Relaxed structures from a DFT study of B on Ga's site next to B on Ga's site in GaN (P63mc)

They can include metastable forms and reference structures, such as a clean host or a free molecule. Learned potentials proposed many of the starting structures, and made any amorphous part.

A periodic cell (B2Ga148N150, charge +1, net moment 1 μB), relaxed in HSE06:
300
Lattice="15.9242 0 0 -7.9621 13.7908 0 0 0 15.534" pbc="T T T"
Ga -0.001 1.835 0.002
Ga 3.183 1.839 0.002
Ga 6.368 1.846 -0.001
Ga 12.738 1.84 -0.001
Ga -1.596 4.596 -0.001
Ga 1.589 4.596 0.007
Ga -0.008 7.356 0.005
Ga -1.599 10.116 0.002
Ga 1.583 10.118 0.009
Ga -6.373 12.866 0
Ga -3.19 12.873 -0.001
Ga -0.005 12.877 0.001
Ga 3.181 12.875 0.005
Ga 6.371 12.868 0.004
N 9.555 1.844 1.95
N 4.778 4.605 1.943
N 7.962 4.61 1.911
N 11.148 4.6 1.928
N -3.189 7.354 1.932
N 6.374 7.353 1.924
N 9.548 7.352 1.913
N -4.784 10.109 1.936
N 7.958 10.104 1.924
N 0.001 1.836 1.956
N 3.184 1.841 1.957
N 6.368 1.847 1.953
N 12.742 1.838 1.953
N -1.592 4.596 1.953
N 1.595 4.597 1.961
N 0 7.354 1.958
N 3.19 7.354 1.951
N -1.597 10.113 1.955
N 1.593 10.113 1.961
N 4.782 10.107 1.952
N -6.374 12.866 1.956
N -3.189 12.873 1.954
N -0.002 12.874 1.954
N 3.187 12.87 1.958
N 6.372 12.865 1.959
Ga 1.593 0.915 2.593
Ga 4.777 0.922 2.591
Ga 7.961 0.924 2.587
Ga 11.148 0.921 2.587
Ga 14.333 0.915 2.592
Ga 0.001 3.676 2.591
Ga 3.19 3.681 2.594
Ga 6.374 3.689 2.579
Ga 9.553 3.688 2.57
Ga 12.737 3.679 2.583
Ga -1.597 6.436 2.585
Ga 1.595 6.437 2.595
Ga 4.783 6.439 2.587
Ga 7.963 6.436 2.57
Ga 11.146 6.435 2.563
Ga -3.192 9.19 2.582
Ga -0.003 9.194 2.591
Ga 3.187 9.192 2.595
Ga 6.375 9.188 2.585
Ga 9.549 9.192 2.57
Ga -4.78 11.946 2.588
Ga 4.779 11.946 2.594
Ga 7.962 11.937 2.592
Ga -1.596 11.954 2.589
Ga 1.591 11.954 2.591
N 1.597 0.913 4.55
N 4.779 0.921 4.548
N 7.963 0.924 4.541
N 11.152 0.915 4.542
N 14.336 0.91 4.548
N 0.006 3.675 4.546
N 6.375 3.69 4.546
N 9.56 3.683 4.534
N 12.74 3.677 4.542
N -1.591 6.436 4.543
N 4.791 6.442 4.548
N 7.971 6.433 4.523
N 11.156 6.432 4.516
N -3.191 9.189 4.543
N 0 9.193 4.545
N 6.378 9.18 4.55
N 9.549 9.194 4.528
N -4.778 11.943 4.548
N -1.594 11.953 4.543
N 1.593 11.952 4.545
N 3.199 3.684 4.555
N 1.604 6.439 4.554
N 3.192 9.19 4.556
N 4.782 11.937 4.554
N 7.964 11.926 4.557
Ga 9.57 7.354 5.139
Ga 0.003 1.834 5.181
Ga 3.187 1.84 5.184
Ga 6.372 1.846 5.176
Ga 9.56 1.839 5.168
Ga 12.744 1.836 5.178
Ga -1.588 4.595 5.176
Ga 1.598 4.596 5.182
Ga 4.786 4.611 5.198
Ga 7.974 4.602 5.178
Ga 11.153 4.605 5.178
Ga -3.187 7.35 5.18
Ga 6.391 7.344 5.182
Ga 0.002 7.354 5.179
Ga 3.199 7.352 5.195
Ga -4.786 10.104 5.185
Ga -1.596 10.113 5.173
Ga 1.592 10.113 5.177
Ga 4.789 10.1 5.193
Ga 7.964 10.089 5.211
Ga -6.371 12.862 5.184
Ga -3.188 12.87 5.179
Ga -0.001 12.874 5.175
Ga 3.189 12.866 5.178
Ga 6.376 12.861 5.184
N 0.005 1.832 7.136
N 3.187 1.848 7.143
N 9.564 1.835 7.124
N 12.748 1.836 7.135
N 6.372 1.856 7.136
N -1.584 4.594 7.131
N 1.601 4.597 7.138
N 7.986 4.612 7.146
N 11.157 4.616 7.145
N -3.19 7.347 7.145
N 0.007 7.353 7.137
N 9.586 7.353 7.071
N -1.595 10.114 7.128
N 1.592 10.113 7.132
N -6.379 12.854 7.143
N -3.193 12.871 7.137
N -0.002 12.876 7.131
N 3.195 12.858 7.135
N 6.381 12.852 7.143
N 4.792 4.637 7.175
N 3.219 7.349 7.168
N 6.427 7.322 7.153
N -4.797 10.093 7.151
N 4.8 10.081 7.166
N 7.955 10.055 7.202
Ga 1.595 0.91 7.77
Ga 4.78 0.923 7.767
Ga 7.965 0.925 7.761
Ga 11.156 0.912 7.762
Ga 14.339 0.907 7.769
Ga 0.007 3.673 7.767
Ga 3.198 3.691 7.778
Ga 6.387 3.696 7.768
Ga 9.575 3.668 7.757
Ga 12.747 3.68 7.766
Ga -1.592 6.432 7.765
Ga 1.602 6.433 7.767
Ga 4.834 6.476 7.824
Ga 8.046 6.454 7.767
Ga 11.129 6.458 7.798
Ga 6.359 9.121 7.827
Ga 9.567 9.127 7.815
Ga -3.183 9.192 7.763
Ga -0.004 9.195 7.764
Ga 3.175 9.197 7.772
Ga -4.783 11.937 7.771
Ga 4.786 11.936 7.766
Ga 7.963 11.913 7.786
Ga -1.595 11.954 7.764
Ga 1.59 11.955 7.766
N 1.598 0.897 9.726
N 4.782 0.928 9.722
N 7.961 0.934 9.716
N 11.159 0.907 9.716
N 14.339 0.892 9.725
N 0.009 3.674 9.723
N 3.233 3.73 9.735
N 6.41 3.747 9.723
N 9.582 3.66 9.707
N 12.726 3.704 9.721
N -1.624 6.437 9.721
N 1.607 6.439 9.725
N 8.488 6.451 9.723
N -3.184 9.194 9.712
N -0.012 9.194 9.719
N 3.156 9.207 9.725
N 7.956 11.814 9.742
N -4.798 11.898 9.724
N 4.79 11.914 9.723
N -1.599 11.957 9.718
N 1.586 11.961 9.72
N 10.971 6.561 9.795
N 6.291 8.905 9.849
N 9.566 8.901 9.802
N 4.97 6.63 9.85
B 9.645 7.358 10.348
Ga 0.005 1.827 10.358
Ga 9.567 1.827 10.353
Ga 12.743 1.842 10.353
Ga 3.193 1.853 10.356
Ga 6.376 1.865 10.351
Ga -1.591 4.596 10.357
Ga 1.601 4.598 10.364
Ga 8.035 4.607 10.358
Ga 11.124 4.641 10.352
Ga 4.836 4.667 10.386
Ga -3.221 7.375 10.359
Ga -0.018 7.358 10.356
Ga 3.153 7.395 10.381
Ga 7.962 9.923 10.384
Ga -4.8 10.041 10.356
Ga -1.602 10.12 10.355
Ga 1.563 10.129 10.362
Ga 4.732 10.103 10.381
Ga -6.384 12.825 10.357
Ga 6.386 12.829 10.361
Ga -3.201 12.861 10.353
Ga -0.01 12.884 10.354
Ga 3.189 12.863 10.357
B 5.922 7.6 10.529
N 6.265 7.406 12
N 9.562 7.361 12.004
N -0.001 1.835 12.31
N 3.181 1.843 12.307
N 9.551 1.846 12.304
N 12.74 1.839 12.304
N 6.366 1.853 12.302
N -1.592 4.596 12.307
N 1.589 4.599 12.313
N 4.775 4.607 12.316
N 7.954 4.612 12.284
N 11.143 4.599 12.295
N -3.191 7.36 12.301
N -0.012 7.357 12.307
N 3.157 7.367 12.317
N -4.779 10.108 12.299
N -1.598 10.119 12.307
N 1.577 10.122 12.312
N 4.751 10.123 12.315
N 7.954 10.086 12.308
N -6.378 12.861 12.305
N -3.194 12.874 12.305
N -0.007 12.881 12.307
N 3.18 12.875 12.308
N 6.369 12.861 12.31
Ga 7.958 6.486 12.744
Ga 1.59 0.913 12.943
Ga 4.775 0.923 12.941
Ga 7.958 0.927 12.943
Ga 11.145 0.925 12.945
Ga 14.332 0.915 12.944
Ga -0.003 3.673 12.948
Ga 3.178 3.677 12.948
Ga 6.368 3.686 12.941
Ga 9.555 3.685 12.935
Ga 12.738 3.679 12.937
Ga -1.603 6.433 12.943
Ga 4.754 6.443 12.908
Ga 11.116 6.449 12.866
Ga -3.185 9.197 12.942
Ga -0.012 9.197 12.95
Ga 6.346 9.202 12.904
Ga 9.562 9.157 12.872
Ga -4.783 11.947 12.939
Ga 7.961 11.938 12.938
Ga -1.599 11.958 12.945
Ga 1.583 11.962 12.949
Ga 1.571 6.434 12.955
Ga 3.159 9.206 12.962
Ga 4.77 11.964 12.954
N 7.945 6.471 14.746
N 11.123 6.446 14.834
N 9.552 9.178 14.836
N 1.592 0.916 14.897
N 4.776 0.923 14.895
N 7.958 0.926 14.895
N 11.143 0.923 14.897
N 14.33 0.915 14.898
N -0.001 3.676 14.901
N 3.184 3.681 14.898
N 6.367 3.686 14.885
N 9.548 3.686 14.88
N 12.736 3.679 14.889
N -1.599 6.435 14.894
N 1.588 6.436 14.903
N 4.782 6.449 14.856
N -3.187 9.196 14.89
N -0.005 9.195 14.902
N 3.176 9.198 14.905
N 6.357 9.183 14.85
N -4.782 11.949 14.892
N 7.959 11.943 14.89
N -1.596 11.955 14.897
N 1.588 11.956 14.901
N 4.774 11.952 14.903
Ga 9.55 1.846 15.53
Ga 4.776 4.606 15.521
Ga 7.957 4.628 15.477
Ga 11.143 4.607 15.505
Ga -3.2 7.354 15.509
Ga 3.183 7.357 15.53
Ga 6.373 7.357 15.501
Ga 9.537 7.354 15.487
Ga -4.786 10.107 15.513
Ga 4.774 10.112 15.53
Ga 7.961 10.1 15.497

A periodic cell (B2Ga148N150), relaxed in HSE06:
300
Lattice="15.9242 0 0 -7.9621 13.7908 0 0 0 15.534" pbc="T T T"
B 0.068 1.799 0.004
Ga 6.335 1.837 0.002
Ga 9.576 1.837 0
Ga 12.836 1.85 0.013
Ga -1.554 4.507 0.013
Ga 1.569 4.52 0.009
Ga 4.767 4.582 0.006
Ga 7.961 4.591 0
Ga 11.157 4.591 0.002
Ga -3.173 7.337 0
Ga 0.001 7.336 0.003
Ga 3.174 7.336 -0.001
Ga 6.367 7.356 0.002
Ga 9.558 7.358 0
Ga -4.793 10.144 0.002
Ga -1.595 10.113 0
Ga 1.594 10.112 0.002
Ga 4.788 10.132 -0.001
Ga 7.97 10.13 0.006
Ga -3.201 12.88 0.003
Ga -0.002 12.873 0
Ga 3.201 12.879 0.003
Ga 6.424 12.929 0.009
Ga 3.057 1.825 0.05
Ga -6.422 12.988 0.05
N 0.216 1.714 1.789
N 1.591 4.591 1.948
N -3.186 12.872 1.948
N 6.374 12.875 1.947
N 2.944 1.702 2.022
N 6.312 1.828 1.955
N 9.556 1.834 1.954
N 12.791 1.832 1.956
N -1.561 4.555 1.956
N 4.741 4.554 1.958
N 7.953 4.591 1.955
N 11.153 4.593 1.955
N 3.181 7.349 1.951
N -3.18 7.356 1.954
N 0 7.351 1.953
N 6.365 7.357 1.956
N 9.555 7.365 1.955
N -1.595 10.116 1.952
N 1.592 10.113 1.954
N 4.78 10.119 1.95
N -4.797 10.168 1.955
N 7.981 10.165 1.958
N -0.004 12.872 1.952
N 3.188 12.873 1.953
N -6.372 13.148 2.022
B 1.591 0.92 2.506
Ga 14.442 0.929 2.52
Ga 0.047 3.577 2.52
Ga 4.693 0.905 2.582
Ga 7.941 0.921 2.582
Ga 11.172 0.921 2.582
Ga 3.13 3.616 2.586
Ga 6.354 3.668 2.589
Ga 9.555 3.675 2.589
Ga 12.752 3.67 2.588
Ga -1.582 6.412 2.582
Ga 1.589 6.424 2.585
Ga 4.766 6.417 2.586
Ga 7.961 6.436 2.588
Ga 11.149 6.436 2.589
Ga -3.197 9.211 2.582
Ga -0.003 9.191 2.588
Ga 3.188 9.192 2.585
Ga 6.38 9.213 2.586
Ga 9.554 9.211 2.589
Ga -4.808 12.032 2.582
Ga -1.598 11.955 2.588
Ga 1.593 11.956 2.588
Ga 4.785 11.961 2.585
Ga 7.987 12.029 2.586
N 1.566 0.934 4.211
N 4.762 0.918 4.529
N 7.955 0.922 4.537
N 11.151 0.921 4.536
N 14.346 0.923 4.489
N 0.003 3.663 4.489
N 3.178 3.675 4.528
N 6.366 3.676 4.541
N 9.554 3.678 4.542
N 12.738 3.678 4.537
N -1.592 6.431 4.536
N 1.59 6.434 4.538
N 4.775 6.431 4.539
N 7.962 6.436 4.542
N 11.146 6.436 4.542
N -3.191 9.198 4.537
N -0.002 9.193 4.542
N 3.186 9.193 4.54
N 6.372 9.198 4.539
N 9.553 9.197 4.541
N -4.783 11.965 4.529
N -1.595 11.953 4.541
N 1.591 11.954 4.542
N 4.777 11.954 4.538
N 7.961 11.959 4.528
Ga 0.026 1.823 5.086
Ga 3.136 1.819 5.082
Ga -6.378 12.923 5.082
Ga 6.356 1.837 5.17
Ga 9.555 1.837 5.173
Ga 12.755 1.836 5.152
Ga -1.583 4.585 5.153
Ga 1.583 4.591 5.154
Ga 4.769 4.589 5.171
Ga 7.959 4.595 5.177
Ga 11.149 4.596 5.178
Ga -3.184 7.355 5.173
Ga -0.002 7.352 5.176
Ga 3.182 7.353 5.176
Ga 6.367 7.356 5.173
Ga 9.554 7.357 5.177
Ga -4.783 10.125 5.17
Ga -1.596 10.114 5.176
Ga 1.592 10.113 5.177
Ga 4.778 10.116 5.176
Ga 7.964 10.123 5.171
Ga -3.189 12.873 5.171
Ga -0.002 12.873 5.176
Ga 3.186 12.874 5.176
Ga 6.369 12.882 5.154
N 0.014 1.83 7.063
N 3.163 1.829 7.063
N 6.362 1.837 7.126
N 9.555 1.837 7.13
N 12.745 1.838 7.113
N -1.589 4.592 7.113
N 1.589 4.596 7.11
N 4.771 4.592 7.127
N 7.96 4.596 7.132
N 11.15 4.595 7.134
N -3.183 7.356 7.13
N -0.001 7.352 7.132
N 3.182 7.354 7.132
N 6.367 7.356 7.13
N 9.554 7.357 7.132
N -4.78 10.12 7.126
N -1.594 10.114 7.132
N 1.592 10.113 7.132
N 4.777 10.116 7.132
N 7.963 10.121 7.127
N -6.373 12.895 7.063
N -3.187 12.872 7.124
N -0.002 12.872 7.131
N 3.186 12.873 7.132
N 6.368 12.874 7.11
Ga 1.59 0.921 7.745
Ga 4.759 0.924 7.743
Ga 14.341 0.922 7.736
Ga 0.002 3.667 7.736
Ga 3.174 3.664 7.742
Ga -4.791 11.965 7.743
Ga 7.968 11.967 7.742
Ga 7.958 0.921 7.766
Ga 11.154 0.923 7.765
Ga 6.365 3.675 7.765
Ga 9.555 3.676 7.767
Ga 12.746 3.673 7.763
Ga -1.592 6.428 7.765
Ga 1.591 6.428 7.766
Ga 4.774 6.432 7.766
Ga 7.961 6.436 7.766
Ga 11.148 6.436 7.767
Ga -3.189 9.196 7.766
Ga -0.002 9.192 7.767
Ga 3.185 9.193 7.768
Ga 6.371 9.197 7.766
Ga 9.554 9.198 7.765
Ga -1.596 11.954 7.767
Ga 1.593 11.954 7.767
Ga 4.782 11.957 7.766
N 1.591 0.92 9.697
N 4.765 0.924 9.708
N 7.96 0.922 9.723
N 11.155 0.924 9.725
N 14.336 0.92 9.695
N 0.001 3.673 9.695
N 3.177 3.669 9.71
N 6.366 3.675 9.721
N 9.556 3.676 9.723
N 12.748 3.672 9.726
N -1.592 6.426 9.725
N 1.591 6.424 9.726
N 4.776 6.433 9.722
N 7.962 6.436 9.722
N 11.148 6.435 9.723
N -3.188 9.194 9.723
N -0.001 9.191 9.722
N 3.186 9.193 9.724
N 6.371 9.196 9.722
N 9.554 9.197 9.721
N -4.788 11.96 9.708
N -1.598 11.955 9.723
N 1.594 11.954 9.722
N 4.786 11.958 9.726
N 7.965 11.963 9.71
Ga -0.002 1.839 10.331
Ga 3.173 1.835 10.361
Ga 6.36 1.835 10.356
Ga 9.558 1.837 10.36
Ga 12.756 1.832 10.368
Ga -1.579 4.585 10.368
Ga 1.583 4.582 10.365
Ga 4.769 4.591 10.353
Ga 7.961 4.595 10.356
Ga 11.152 4.594 10.355
Ga -3.182 7.353 10.36
Ga -0.001 7.35 10.358
Ga 3.182 7.351 10.359
Ga 6.369 7.355 10.357
Ga 9.555 7.356 10.356
Ga -4.779 10.122 10.356
Ga -1.594 10.114 10.357
Ga 1.592 10.113 10.358
Ga 4.779 10.117 10.359
Ga 7.963 10.123 10.353
Ga -6.373 12.883 10.361
Ga -3.194 12.876 10.353
Ga -0.002 12.872 10.357
Ga 3.188 12.874 10.358
Ga 6.378 12.886 10.365
N -0.002 1.839 12.266
N 3.159 1.83 12.323
N 6.356 1.832 12.317
N 9.562 1.834 12.318
N 12.772 1.826 12.337
N -1.566 4.574 12.337
N 1.575 4.571 12.337
N 4.767 4.589 12.312
N 7.961 4.594 12.311
N 11.154 4.592 12.311
N 0 7.35 12.313
N 3.179 7.349 12.316
N -3.177 7.35 12.318
N 6.368 7.356 12.313
N 9.556 7.357 12.311
N -4.779 10.128 12.317
N -1.594 10.113 12.312
N 1.592 10.113 12.312
N 4.78 10.121 12.316
N 7.963 10.125 12.311
N -6.375 12.898 12.323
N -3.194 12.876 12.314
N -0.001 12.872 12.312
N 3.189 12.873 12.313
N 6.383 12.899 12.337
Ga 7.959 0.92 12.949
Ga 6.366 3.675 12.946
Ga 9.558 3.676 12.947
Ga 4.775 6.43 12.948
Ga 7.962 6.435 12.947
Ga 11.15 6.433 12.947
Ga -3.187 9.195 12.949
Ga 0 9.19 12.946
Ga 3.186 9.193 12.947
Ga 6.373 9.198 12.948
Ga 9.554 9.198 12.946
Ga -1.598 11.955 12.943
Ga 1.595 11.954 12.946
Ga 4.789 11.965 12.95
Ga 1.545 0.946 12.977
Ga 4.753 0.923 12.962
Ga 11.165 0.92 12.955
Ga 14.39 0.947 13.011
Ga 0.005 3.613 13.011
Ga 3.181 3.665 12.962
Ga 12.746 3.673 12.951
Ga -1.584 6.419 12.955
Ga 1.586 6.419 12.95
Ga -4.793 11.971 12.962
Ga 7.971 11.961 12.962
N 4.7 0.935 14.925
N 7.956 0.926 14.906
N 11.209 0.931 14.911
N 1.359 1.053 14.948
N 3.181 3.649 14.919
N 6.365 3.674 14.899
N 9.56 3.676 14.9
N 12.748 3.672 14.899
N -1.572 6.376 14.911
N 1.575 6.381 14.904
N 4.774 6.425 14.903
N 7.963 6.435 14.901
N 11.151 6.431 14.9
N -3.194 9.196 14.906
N -0.001 9.183 14.901
N 3.19 9.191 14.902
N 6.377 9.201 14.903
N 9.555 9.199 14.899
N -4.83 12.011 14.925
N -1.604 11.958 14.898
N 1.601 11.958 14.901
N 4.816 11.993 14.904
N 7.984 11.969 14.919
N 14.594 1.05 15.015
N 0.017 3.384 15.015

A periodic cell (B2Ga148N150, charge +1, net moment 1 μB), relaxed in DD-r2SCAN (18.4% exact exchange):
300
Lattice="15.8551 0 0 -7.9275 13.7309 0 0 0 15.4707" pbc="T T T"
Ga -0.002 1.828 0.002
Ga 3.168 1.832 0.002
Ga 6.339 1.838 -0.001
Ga 12.682 1.833 -0.001
Ga -1.589 4.577 -0.001
Ga 1.582 4.577 0.007
Ga -0.009 7.325 0.005
Ga -1.592 10.072 0.002
Ga 1.576 10.075 0.009
Ga -6.346 12.811 0
Ga -3.177 12.817 -0.001
Ga -0.006 12.822 0.001
Ga 3.167 12.82 0.005
Ga 6.342 12.812 0.004
N 0 1.828 1.948
N 3.169 1.834 1.949
N 6.34 1.84 1.945
N 9.512 1.836 1.942
N 12.686 1.831 1.944
N -1.586 4.577 1.945
N 4.757 4.586 1.935
N 7.927 4.591 1.903
N 11.099 4.58 1.92
N -3.175 7.323 1.924
N 0 7.323 1.95
N 3.175 7.323 1.943
N 6.345 7.322 1.916
N 9.505 7.321 1.905
N -4.764 10.066 1.928
N -1.591 10.07 1.947
N 4.761 10.063 1.943
N 7.923 10.061 1.917
N -6.347 12.81 1.948
N -3.176 12.817 1.946
N -0.003 12.819 1.946
N 3.172 12.814 1.95
N 1.587 4.578 1.952
N 1.585 10.069 1.953
N 6.344 12.809 1.951
Ga 1.585 0.912 2.582
Ga 4.755 0.918 2.581
Ga 7.926 0.921 2.576
Ga 11.099 0.917 2.577
Ga 14.27 0.912 2.581
Ga 0 3.66 2.58
Ga 3.176 3.665 2.583
Ga 6.346 3.674 2.569
Ga 9.511 3.672 2.56
Ga 12.681 3.663 2.573
Ga -1.591 6.409 2.575
Ga 1.588 6.409 2.584
Ga 4.761 6.411 2.577
Ga 7.928 6.408 2.56
Ga 11.097 6.407 2.553
Ga 6.347 9.149 2.575
Ga -3.179 9.151 2.572
Ga -0.004 9.154 2.581
Ga 3.173 9.153 2.584
Ga 9.507 9.153 2.56
Ga -4.76 11.895 2.578
Ga -1.589 11.902 2.578
Ga 1.583 11.903 2.581
Ga 4.757 11.895 2.584
Ga 7.927 11.886 2.582
N 1.589 0.909 4.531
N 4.758 0.918 4.529
N 7.927 0.92 4.522
N 11.103 0.912 4.523
N 14.273 0.907 4.529
N 0.005 3.659 4.527
N 3.184 3.668 4.536
N 6.347 3.675 4.527
N 9.518 3.667 4.515
N 12.684 3.661 4.523
N -1.585 6.409 4.525
N 1.596 6.411 4.535
N 4.769 6.414 4.529
N 7.936 6.405 4.505
N 11.107 6.405 4.497
N 6.349 9.141 4.531
N -3.178 9.15 4.524
N -0.001 9.154 4.526
N 3.177 9.15 4.538
N 9.507 9.155 4.509
N -4.758 11.892 4.529
N -1.588 11.902 4.524
N 1.585 11.901 4.526
N 4.76 11.886 4.535
N 7.928 11.875 4.538
Ga 9.518 1.832 5.147
Ga 9.528 7.322 5.119
Ga 0.003 1.827 5.16
Ga 3.173 1.833 5.163
Ga 6.343 1.838 5.155
Ga 12.688 1.829 5.157
Ga -1.582 4.576 5.155
Ga 1.59 4.576 5.161
Ga 4.764 4.591 5.176
Ga 7.938 4.582 5.157
Ga 11.103 4.586 5.157
Ga -3.174 7.319 5.159
Ga 0.002 7.323 5.158
Ga 3.184 7.32 5.174
Ga 6.362 7.312 5.16
Ga 7.929 10.046 5.19
Ga -4.766 10.061 5.164
Ga -1.59 10.07 5.152
Ga 1.584 10.07 5.155
Ga 4.767 10.057 5.172
Ga -6.344 12.807 5.163
Ga -3.174 12.815 5.158
Ga -0.002 12.818 5.154
Ga 3.174 12.811 5.156
Ga 6.347 12.806 5.163
N 9.543 7.321 7.043
N 0.004 1.825 7.106
N 3.172 1.841 7.113
N 6.343 1.848 7.106
N 9.522 1.828 7.094
N 12.692 1.829 7.106
N -1.578 4.575 7.102
N 1.593 4.577 7.109
N 4.77 4.617 7.145
N 7.949 4.593 7.116
N 11.107 4.597 7.116
N -3.177 7.316 7.115
N 0.006 7.321 7.108
N 3.203 7.318 7.138
N 6.397 7.292 7.122
N 4.778 10.038 7.136
N -4.776 10.05 7.121
N -1.589 10.071 7.098
N 1.584 10.07 7.103
N -6.352 12.799 7.114
N -3.18 12.815 7.107
N -0.002 12.821 7.101
N 3.18 12.804 7.105
N 6.352 12.797 7.113
N 7.92 10.012 7.171
Ga 1.587 0.907 7.739
Ga 4.758 0.919 7.735
Ga 7.93 0.922 7.73
Ga 11.107 0.908 7.73
Ga 14.276 0.904 7.737
Ga 0.006 3.657 7.735
Ga 3.183 3.675 7.746
Ga 6.358 3.68 7.736
Ga 9.532 3.653 7.726
Ga 12.69 3.665 7.734
Ga -1.586 6.404 7.734
Ga 1.594 6.406 7.735
Ga 8.006 6.426 7.734
Ga -3.169 9.153 7.731
Ga -0.005 9.155 7.733
Ga 3.161 9.158 7.74
Ga -4.763 11.886 7.739
Ga -1.589 11.903 7.733
Ga 1.583 11.904 7.734
Ga 4.765 11.885 7.735
Ga 4.811 6.448 7.791
Ga 11.08 6.43 7.766
Ga 6.331 9.083 7.795
Ga 9.525 9.089 7.782
Ga 7.928 11.862 7.754
N 1.59 0.894 9.686
N 4.76 0.924 9.681
N 7.926 0.931 9.676
N 11.11 0.904 9.676
N 14.276 0.89 9.685
N 9.538 3.647 9.668
N 0.008 3.659 9.683
N 3.217 3.714 9.695
N 6.38 3.729 9.683
N 12.669 3.688 9.681
N -1.618 6.41 9.681
N 1.599 6.412 9.684
N 8.439 6.423 9.683
N -3.171 9.155 9.673
N -0.012 9.155 9.679
N 3.143 9.167 9.686
N -4.778 11.848 9.684
N 7.921 11.765 9.701
N -1.593 11.906 9.678
N 1.579 11.91 9.68
N 4.769 11.864 9.682
N 10.926 6.531 9.754
N 4.946 6.598 9.808
N 6.266 8.871 9.806
N 9.523 8.87 9.76
Ga 0.004 1.82 10.316
Ga 3.178 1.845 10.314
Ga 9.524 1.82 10.311
Ga 12.687 1.835 10.311
Ga 6.347 1.856 10.309
Ga -1.585 4.577 10.315
Ga 1.593 4.578 10.322
Ga 4.813 4.645 10.343
Ga 7.995 4.586 10.317
Ga 11.076 4.622 10.31
Ga -3.208 7.343 10.317
Ga -0.018 7.327 10.314
B 9.602 7.329 10.307
Ga 3.139 7.362 10.338
Ga 7.927 9.884 10.341
Ga -4.779 10 10.314
Ga -1.595 10.076 10.313
Ga 1.556 10.085 10.319
Ga 4.713 10.061 10.338
Ga -6.357 12.771 10.315
Ga -3.188 12.806 10.311
Ga -0.011 12.828 10.312
Ga 3.175 12.808 10.315
Ga 6.358 12.775 10.319
B 5.899 7.566 10.485
N 9.52 7.33 11.962
N 6.241 7.372 11.955
N 7.919 4.592 12.235
N 11.094 4.58 12.244
N -4.759 10.065 12.249
N -0.002 1.828 12.259
N 3.166 1.836 12.256
N 6.338 1.845 12.251
N 9.509 1.839 12.253
N 12.684 1.831 12.254
N -1.586 4.577 12.256
N 1.581 4.58 12.262
N 4.753 4.587 12.265
N -3.178 7.328 12.251
N -0.012 7.326 12.256
N 3.144 7.335 12.266
N 7.919 10.044 12.258
N -1.592 10.076 12.256
N 1.57 10.078 12.262
N 4.731 10.079 12.264
N -6.351 12.806 12.255
N -3.18 12.819 12.254
N -0.008 12.825 12.256
N 3.166 12.82 12.258
N 6.341 12.806 12.259
Ga 7.922 6.458 12.696
Ga 11.068 6.422 12.816
Ga 9.52 9.118 12.822
Ga 1.583 0.909 12.89
Ga 4.753 0.919 12.889
Ga 7.922 0.924 12.89
Ga 11.096 0.922 12.892
Ga 14.269 0.911 12.891
Ga -0.004 3.658 12.895
Ga 3.163 3.662 12.895
Ga 6.34 3.67 12.889
Ga 9.512 3.67 12.883
Ga 12.682 3.664 12.885
Ga -1.597 6.406 12.89
Ga 1.564 6.406 12.902
Ga 4.733 6.415 12.857
Ga -3.172 9.158 12.89
Ga -0.013 9.157 12.897
Ga 3.145 9.166 12.909
Ga 6.319 9.163 12.853
Ga -4.762 11.896 12.887
Ga -1.593 11.906 12.892
Ga 1.575 11.91 12.896
Ga 4.748 11.912 12.902
Ga 7.926 11.887 12.886
N 7.909 6.443 14.688
N 1.584 0.912 14.836
N 4.755 0.92 14.834
N 7.923 0.923 14.834
N 11.094 0.92 14.836
N 14.267 0.912 14.837
N -0.002 3.661 14.84
N 3.169 3.666 14.837
N 6.338 3.671 14.825
N 9.505 3.67 14.819
N 12.68 3.664 14.828
N -1.593 6.408 14.833
N 1.58 6.409 14.842
N 4.761 6.421 14.796
N 11.074 6.418 14.775
N 6.329 9.144 14.79
N 9.51 9.139 14.777
N -3.174 9.156 14.829
N -0.006 9.155 14.84
N 3.162 9.158 14.844
N -4.762 11.898 14.831
N -1.59 11.903 14.836
N 1.581 11.905 14.84
N 4.753 11.901 14.842
N 7.924 11.892 14.829
Ga 7.922 4.608 15.415
Ga 11.094 4.588 15.442
Ga -3.187 7.323 15.446
Ga 6.345 7.325 15.44
Ga 9.495 7.322 15.425
Ga 7.926 10.057 15.435
Ga 9.508 1.839 15.467
Ga 4.754 4.586 15.458
Ga 3.168 7.326 15.467
Ga -4.766 10.063 15.45
Ga 4.752 10.068 15.467
